Relaxed structures from a DFT study of these cases:
- the reaction Hf* + NH3(g) → Hf(NH3)* at a top Hf atom (originally bonded to 4 O and 3 Cl) on chlorinated monoclinic HfO2(-111), with 9.2 Cl per nm²
- the reaction Hf* + 4 Cl* → Hf vacancy + HfCl4(g) at a top Hf atom (originally bonded to 4 O and 3 Cl) on chlorinated monoclinic HfO2(-111), with 9.2 Cl per nm²
- the reaction Hf(NH3)* + 4 Cl* → Hf vacancy + HfCl4(NH3)(g) at a top Hf atom (originally bonded to 4 O and 3 Cl) on chlorinated monoclinic HfO2(-111), with 9.2 Cl per nm²
- the reaction Hf* + 4 Cl* + NH3(g) → Hf vacancy + HfCl4(NH3)(g) at a top Hf atom (originally bonded to 4 O and 3 Cl) on chlorinated monoclinic HfO2(-111), with 9.2 Cl per nm²
- a top Hf atom (originally bonded to 4 O and 3 Cl) carrying 1 NH3 on chlorinated monoclinic HfO2(-111), with 9.2 Cl per nm²

They can include metastable forms and reference structures, such as a clean host or a free molecule. Learned potentials proposed many of the starting structures, and made any amorphous part.

A slab (24 Cl, 3 H, 36 Hf, 1 N and 60 O atoms), relaxed in r2SCAN+rVV10 with the first 42 atoms held:
124
Lattice="11.8704 0 0 -4.9449 11.0328 0 0 0 30" pbc="T T F"
Cl 4.511 2.11 6
Cl -1.092 5.788 6.001
Cl 5.171 9.465 6
Cl -0.351 2.509 6.469
Cl 5.913 6.187 6.468
Cl 0.31 9.863 6.469
Cl 7.944 3.608 6.684
Cl 2.34 7.286 6.684
Cl -3.265 10.963 6.684
Cl 7.888 0.628 6.99
Cl 2.283 4.305 6.99
Cl -3.322 7.982 6.99
O 10.39 0.469 8.192
Hf 9.594 2.335 8.177
O 4.785 4.146 8.191
Hf 3.989 6.012 8.177
O -0.821 7.824 8.192
Hf -1.616 9.69 8.177
Hf 3.752 2.41 8.281
Hf -1.853 6.087 8.281
Hf 4.413 9.765 8.281
O 4.139 0.48 8.472
O -1.466 4.158 8.473
O 4.799 7.835 8.473
Hf 6.124 0.074 8.667
Hf 0.519 3.752 8.666
Hf 6.784 7.429 8.666
O 1.78 2.051 8.759
O 8.045 5.729 8.76
O 2.44 9.406 8.759
Hf 0.452 0.42 8.874
Hf 6.717 4.098 8.874
Hf 1.112 7.775 8.874
O 5.896 2.092 9.122
O 0.29 5.77 9.121
O 6.556 9.447 9.121
O -0.585 2.196 9.509
O 5.681 5.873 9.509
O 0.076 9.551 9.509
O 8.383 2.891 9.671
O 2.777 6.569 9.671
O -2.828 10.246 9.671
O 3.765 2.923 10.385
O -1.842 6.606 10.371
O 4.421 10.273 10.392
O 6.634 0.187 10.747
O 1.014 3.864 10.741
O 7.277 7.551 10.752
O 0.228 0.294 10.981
O 6.491 3.966 10.993
O 0.891 7.649 10.986
Hf 5.447 2.036 11.285
Hf -0.166 5.705 11.269
Hf 6.105 9.388 11.275
O 4.202 0.412 11.434
O -1.421 4.085 11.44
O 4.856 7.765 11.459
Hf -0.278 2.315 11.62
Hf 0.394 9.669 11.629
Hf -2.671 10.852 11.648
Hf 8.524 3.474 11.662
Hf 5.978 6.01 11.67
Hf 2.925 7.163 11.679
O 9.668 1.685 11.828
O -1.532 9.053 11.836
O 4.065 5.368 11.857
Hf 8.426 0.052 11.983
Hf 2.825 3.736 11.967
Hf -2.777 7.42 11.954
O 1.756 1.831 12.281
O 8.008 5.507 12.277
O 2.423 9.172 12.304
O 7.238 1.894 12.523
O 1.629 5.587 12.48
O -3.957 9.286 12.482
O 4.501 2.839 12.889
O -1.126 6.494 12.86
O 5.158 10.179 12.889
O -0.122 2.909 13.636
O 0.553 10.278 13.64
O 8.838 3.574 13.745
O 6.096 6.554 13.741
O -2.329 10.983 13.73
O 3.247 7.26 13.77
O 2.394 3.696 14.125
O -3.215 7.373 14.106
O 3.047 11.007 14.162
Hf 1.551 1.697 14.404
Hf 7.795 5.367 14.381
O 0.822 7.434 14.421
Hf 2.215 9.01 14.427
O 0.224 0.078 14.462
O 6.471 3.728 14.515
Hf 2.105 5.718 14.52
Hf -3.438 9.403 14.502
Hf 7.733 2.008 14.567
O 9.719 1.595 14.806
O -1.476 8.995 14.806
Hf 4.498 3.387 14.999
O 4.076 5.32 14.967
Hf -1.127 7.049 14.954
Hf 5.181 10.702 14.96
Hf -1.375 3.442 15.124
O -2.176 5.307 15.12
Hf -0.684 10.827 15.129
O 3.452 1.661 15.159
O 4.138 8.956 15.196
Hf 4.901 7.1 15.401
Cl 0.335 5.087 16.177
Cl 6.772 8.843 16.178
Cl 5.994 1.48 16.264
Cl 0.318 2.148 16.594
Cl 6.81 5.791 16.62
Cl 0.952 9.565 16.604
Cl 2.592 6.966 16.7
Cl 8.65 3.169 16.846
Cl -2.589 10.625 16.808
Cl -1.726 7.342 17.291
Cl 4.556 10.962 17.329
Cl 3.917 3.693 17.37
N 4.977 7.565 17.823
H 4.486 8.443 17.999
H 5.901 7.654 18.232
H 4.495 6.828 18.33

A slab (24 Cl, 3 H, 36 Hf, 1 N and 60 O atoms), relaxed in r2SCAN+rVV10 with the first 42 atoms held:
124
Lattice="11.8704 0 0 -4.9449 11.0328 0 0 0 30" pbc="T T F"
Cl 4.511 2.11 6
Cl -1.092 5.788 6.001
Cl 5.171 9.465 6
Cl -0.351 2.509 6.469
Cl 5.913 6.187 6.468
Cl 0.31 9.863 6.469
Cl 7.944 3.608 6.684
Cl 2.34 7.286 6.684
Cl -3.265 10.963 6.684
Cl 7.888 0.628 6.99
Cl 2.283 4.305 6.99
Cl -3.322 7.982 6.99
O 10.39 0.469 8.192
Hf 9.594 2.335 8.177
O 4.785 4.146 8.191
Hf 3.989 6.012 8.177
O -0.821 7.824 8.192
Hf -1.616 9.69 8.177
Hf 3.752 2.41 8.281
Hf -1.853 6.087 8.281
Hf 4.413 9.765 8.281
O 4.139 0.48 8.472
O -1.466 4.158 8.473
O 4.799 7.835 8.473
Hf 6.124 0.074 8.667
Hf 0.519 3.752 8.666
Hf 6.784 7.429 8.666
O 1.78 2.051 8.759
O 8.045 5.729 8.76
O 2.44 9.406 8.759
Hf 0.452 0.42 8.874
Hf 6.717 4.098 8.874
Hf 1.112 7.775 8.874
O 5.896 2.092 9.122
O 0.29 5.77 9.121
O 6.556 9.447 9.121
O -0.585 2.196 9.509
O 5.681 5.873 9.509
O 0.076 9.551 9.509
O 8.383 2.891 9.671
O 2.777 6.569 9.671
O -2.828 10.246 9.671
O 3.764 2.916 10.355
O -1.876 6.579 10.416
O 4.447 10.286 10.387
O 6.62 0.188 10.731
O 0.991 3.86 10.726
O 7.287 7.54 10.763
O 0.234 0.28 10.995
O 6.496 3.983 10.962
O 0.882 7.644 10.996
Hf 5.468 2.005 11.231
Hf -0.181 5.699 11.256
Hf 6.106 9.383 11.284
O 4.854 7.762 11.42
O 4.213 0.407 11.504
O -1.411 4.088 11.544
Hf -0.274 2.296 11.643
Hf 5.967 5.97 11.562
Hf 8.512 3.466 11.722
Hf 2.913 7.194 11.717
Hf 0.4 9.648 11.651
Hf -2.676 10.818 11.688
O 4.052 5.377 11.83
O -1.555 9.034 11.809
Hf 8.387 0.097 11.946
O 9.675 1.691 11.854
Hf 2.787 3.768 11.908
Hf -2.806 7.443 12.017
O 1.78 1.826 12.281
O 2.47 9.208 12.263
O 7.948 5.49 12.388
O 7.227 1.97 12.45
O 1.573 5.565 12.471
O -3.961 9.272 12.557
O 4.524 2.907 12.781
O -1.081 6.568 12.904
O 5.166 10.188 12.898
O 0.49 9.985 13.646
O -0.185 2.703 13.678
O 3.034 7.232 13.761
O -2.309 10.954 13.8
O 8.855 3.523 13.897
O 8.029 0.083 14.019
O 2.541 3.722 14.029
Cl 5.768 6.69 14.007
O -3.235 7.333 14.168
Hf 1.532 1.661 14.412
Hf 7.841 5.341 14.512
Hf 1.934 5.682 14.543
Hf 2.253 9.02 14.474
O 0.244 0.087 14.57
O 5.639 1.377 14.729
Hf 7.599 1.974 14.721
Hf 4.543 3.127 14.739
O 6.47 3.839 14.687
Hf -3.446 9.369 14.69
Hf -1.053 6.905 14.919
Hf 5.095 10.679 14.864
O 0.12 5.054 15.04
O 0.93 7.449 15.031
O -1.474 8.89 14.984
Hf -0.642 10.867 15.136
Hf -1.274 3.493 15.226
O 9.631 1.583 15.388
O 3.325 1.699 15.438
O -2.267 5.297 15.423
O 3.862 9.291 15.529
Cl 6.552 8.93 16.248
Cl 3.709 5.11 16.284
Cl 0.649 2.481 16.6
Cl 1.072 9.969 16.68
Cl -2.562 10.507 16.904
Cl 7.201 5.805 16.997
Cl 7.154 2.144 17.143
Cl -1.196 7.189 17.591
Cl 10.004 3.747 17.851
Hf 9.024 5.859 18.837
H 7.302 3.626 18.913
N 7.517 4.317 19.639
Cl 7.781 7.635 19.72
H 6.643 4.752 19.92
H 7.885 3.816 20.442
Cl -1.578 5.503 20.766

A slab (24 Cl, 3 H, 36 Hf, 1 N and 60 O atoms), relaxed in r2SCAN+rVV10 with the first 42 atoms held:
124
Lattice="11.8704 0 0 -4.9449 11.0328 0 0 0 30" pbc="T T F"
Cl 4.511 2.11 6
Cl -1.092 5.788 6.001
Cl 5.171 9.465 6
Cl -0.351 2.509 6.469
Cl 5.913 6.187 6.468
Cl 0.31 9.863 6.469
Cl 7.944 3.608 6.684
Cl 2.34 7.286 6.684
Cl -3.265 10.963 6.684
Cl 7.888 0.628 6.99
Cl 2.283 4.305 6.99
Cl -3.322 7.982 6.99
O 10.39 0.469 8.192
Hf 9.594 2.335 8.177
O 4.785 4.146 8.191
Hf 3.989 6.012 8.177
O -0.821 7.824 8.192
Hf -1.616 9.69 8.177
Hf 3.752 2.41 8.281
Hf -1.853 6.087 8.281
Hf 4.413 9.765 8.281
O 4.139 0.48 8.472
O -1.466 4.158 8.473
O 4.799 7.835 8.473
Hf 6.124 0.074 8.667
Hf 0.519 3.752 8.666
Hf 6.784 7.429 8.666
O 1.78 2.051 8.759
O 8.045 5.729 8.76
O 2.44 9.406 8.759
Hf 0.452 0.42 8.874
Hf 6.717 4.098 8.874
Hf 1.112 7.775 8.874
O 5.896 2.092 9.122
O 0.29 5.77 9.121
O 6.556 9.447 9.121
O -0.585 2.196 9.509
O 5.681 5.873 9.509
O 0.076 9.551 9.509
O 8.383 2.891 9.671
O 2.777 6.569 9.671
O -2.828 10.246 9.671
O 3.769 2.912 10.353
O -1.873 6.594 10.417
O 4.45 10.292 10.418
O 6.628 0.185 10.733
O 0.996 3.862 10.726
O 7.284 7.554 10.764
O 0.23 0.27 10.998
O 6.49 3.968 10.97
O 0.887 7.655 10.99
Hf 5.478 1.997 11.227
Hf -0.201 5.713 11.278
Hf 6.103 9.374 11.312
O 4.848 7.765 11.402
O 4.211 0.403 11.491
O -1.423 4.085 11.504
Hf -0.272 2.29 11.603
Hf 5.993 5.967 11.562
Hf 0.387 9.651 11.641
Hf 8.504 3.492 11.739
Hf 2.923 7.194 11.696
Hf -2.675 10.812 11.681
O 4.054 5.372 11.828
O -1.555 9.04 11.83
O 9.682 1.691 11.885
Hf 2.791 3.768 11.896
Hf 8.409 0.087 11.985
Hf -2.794 7.402 12.053
O 1.781 1.818 12.279
O 2.445 9.218 12.272
O 7.944 5.517 12.37
O 1.595 5.597 12.449
O 7.234 1.932 12.464
O -3.956 9.271 12.578
O 4.497 2.854 12.785
O -1.086 6.553 12.921
O 5.155 10.142 12.973
O -0.116 2.797 13.593
O 0.491 10.018 13.666
O 3.052 7.298 13.765
O -2.321 10.999 13.8
O 8.83 3.58 13.856
Cl 5.75 6.676 13.945
O 2.54 3.752 14.022
O 8.04 0.012 14.117
O -3.201 7.319 14.223
Hf 1.523 1.705 14.409
Hf 2.194 9.039 14.432
Hf 1.928 5.723 14.497
O 0.216 0.14 14.593
O 6.446 3.819 14.579
Hf 7.606 2.002 14.684
Hf 4.542 3.155 14.729
Hf 7.803 5.373 14.663
Hf -3.434 9.373 14.665
O 5.635 1.401 14.836
Hf -1.266 3.531 15.049
O 0.125 5.111 14.962
O 0.942 7.51 15.034
O -1.469 8.938 14.981
Hf 5.136 10.719 14.969
O 9.714 1.635 15.138
Hf -1.079 6.92 15.079
Hf -0.698 10.912 15.135
O 3.284 1.744 15.455
O -2.254 5.235 15.513
O 3.687 9.274 15.857
Cl 6.529 8.759 16.03
Cl 3.678 5.159 16.264
Cl 0.472 2.618 16.618
Cl 1.015 10.086 16.763
Cl 7.055 5.762 16.888
Cl -2.656 10.542 16.876
Cl 7.572 2.358 17.058
Cl -1.03 7.104 17.506
Cl 10.146 0.13 17.648
H 1.208 7.546 17.733
Hf 3.57 9.341 17.897
H 2.581 6.658 17.975
N 2.133 7.549 18.179
Cl 5.05 7.891 18.932
H 1.942 7.536 19.179
Cl 2.508 10.406 19.695

A slab (24 Cl, 3 H, 36 Hf, 1 N and 60 O atoms), relaxed in r2SCAN+rVV10 with the first 42 atoms held:
124
Lattice="11.8704 0 0 -4.9449 11.0328 0 0 0 30" pbc="T T F"
Cl 4.511 2.11 6
Cl -1.092 5.788 6.001
Cl 5.171 9.465 6
Cl -0.351 2.509 6.469
Cl 5.913 6.187 6.468
Cl 0.31 9.863 6.469
Cl 7.944 3.608 6.684
Cl 2.34 7.286 6.684
Cl -3.265 10.963 6.684
Cl 7.888 0.628 6.99
Cl 2.283 4.305 6.99
Cl -3.322 7.982 6.99
O 10.39 0.469 8.192
Hf 9.594 2.335 8.177
O 4.785 4.146 8.191
Hf 3.989 6.012 8.177
O -0.821 7.824 8.192
Hf -1.616 9.69 8.177
Hf 3.752 2.41 8.281
Hf -1.853 6.087 8.281
Hf 4.413 9.765 8.281
O 4.139 0.48 8.472
O -1.466 4.158 8.473
O 4.799 7.835 8.473
Hf 6.124 0.074 8.667
Hf 0.519 3.752 8.666
Hf 6.784 7.429 8.666
O 1.78 2.051 8.759
O 8.045 5.729 8.76
O 2.44 9.406 8.759
Hf 0.452 0.42 8.874
Hf 6.717 4.098 8.874
Hf 1.112 7.775 8.874
O 5.896 2.092 9.122
O 0.29 5.77 9.121
O 6.556 9.447 9.121
O -0.585 2.196 9.509
O 5.681 5.873 9.509
O 0.076 9.551 9.509
O 8.383 2.891 9.671
O 2.777 6.569 9.671
O -2.828 10.246 9.671
O 3.773 2.913 10.36
O -1.874 6.598 10.414
O 4.449 10.287 10.413
O 6.633 0.193 10.736
O 0.999 3.86 10.727
O 7.284 7.557 10.759
O 0.228 0.272 10.999
O 6.489 3.966 10.974
O 0.885 7.654 10.988
Hf 5.476 1.998 11.227
Hf -0.2 5.716 11.275
Hf 6.112 9.368 11.301
O 4.845 7.761 11.388
O 4.208 0.403 11.471
O -1.424 4.088 11.491
Hf -0.282 2.297 11.619
Hf 5.99 5.969 11.564
Hf 0.383 9.654 11.639
Hf 8.509 3.504 11.733
Hf 2.924 7.189 11.696
Hf -2.678 10.818 11.682
O 4.059 5.361 11.845
O -1.553 9.044 11.837
O 9.671 1.69 11.867
Hf 2.787 3.76 11.901
Hf 8.413 0.076 11.979
Hf -2.795 7.406 12.05
O 1.772 1.823 12.283
O 2.437 9.21 12.267
O 7.941 5.529 12.367
O 1.59 5.59 12.447
O 7.236 1.935 12.486
O -3.952 9.275 12.57
O 4.494 2.812 12.807
O -1.081 6.558 12.916
O 5.147 10.12 12.955
O -0.131 2.808 13.614
O 0.497 10.071 13.662
O 8.844 3.603 13.829
O 3.046 7.286 13.758
O -2.306 11.008 13.797
Cl 5.769 6.734 13.935
O 2.541 3.758 14.023
O 3.076 11.024 14.116
O -3.192 7.339 14.215
Hf 1.506 1.711 14.41
Hf 2.194 9.031 14.422
O 6.444 3.834 14.544
Hf 1.907 5.714 14.493
O 0.231 0.125 14.572
Hf 7.64 2.008 14.63
Hf 4.547 3.176 14.74
Hf 7.793 5.385 14.67
Hf -3.414 9.383 14.661
Hf 5.147 10.678 14.94
O 5.697 1.453 15.017
O 9.753 1.573 14.969
O 0.114 5.099 14.989
O 0.934 7.513 15.02
O -1.451 8.957 14.991
Hf -1.316 3.526 15.101
Hf -1.081 6.931 15.069
Hf -0.685 10.932 15.141
O 3.291 1.751 15.431
O -2.261 5.279 15.488
O 3.693 9.214 15.833
Cl 6.571 8.805 16.076
Cl 3.681 5.168 16.256
Cl 0.452 2.582 16.63
Cl 1.05 10.072 16.764
Cl 8.199 2.859 16.883
Cl 7.001 5.856 16.865
Cl -2.618 10.569 16.882
Cl -1.041 7.11 17.505
Cl 10.024 0.149 17.605
H 1.164 7.507 17.766
Hf 3.534 9.287 17.87
H 2.537 6.606 17.965
N 2.104 7.5 18.185
Cl 5.032 7.868 18.918
H 1.944 7.485 19.191
Cl 2.496 10.348 19.695

A molecule (4 Cl, 3 H, 1 Hf and 1 N atoms), relaxed in r2SCAN+rVV10:
9
pbc="F F F"
Hf -0.131 0.739 -0.728
Cl 1.194 -0.748 -1.957
Cl -2.375 0.168 -0.384
Cl 0.923 2.035 0.911
Cl -0.426 2.385 -2.355
N 0.169 -0.948 0.935
H -0.3 -0.703 1.801
H 1.151 -1.087 1.15
H -0.205 -1.84 0.628
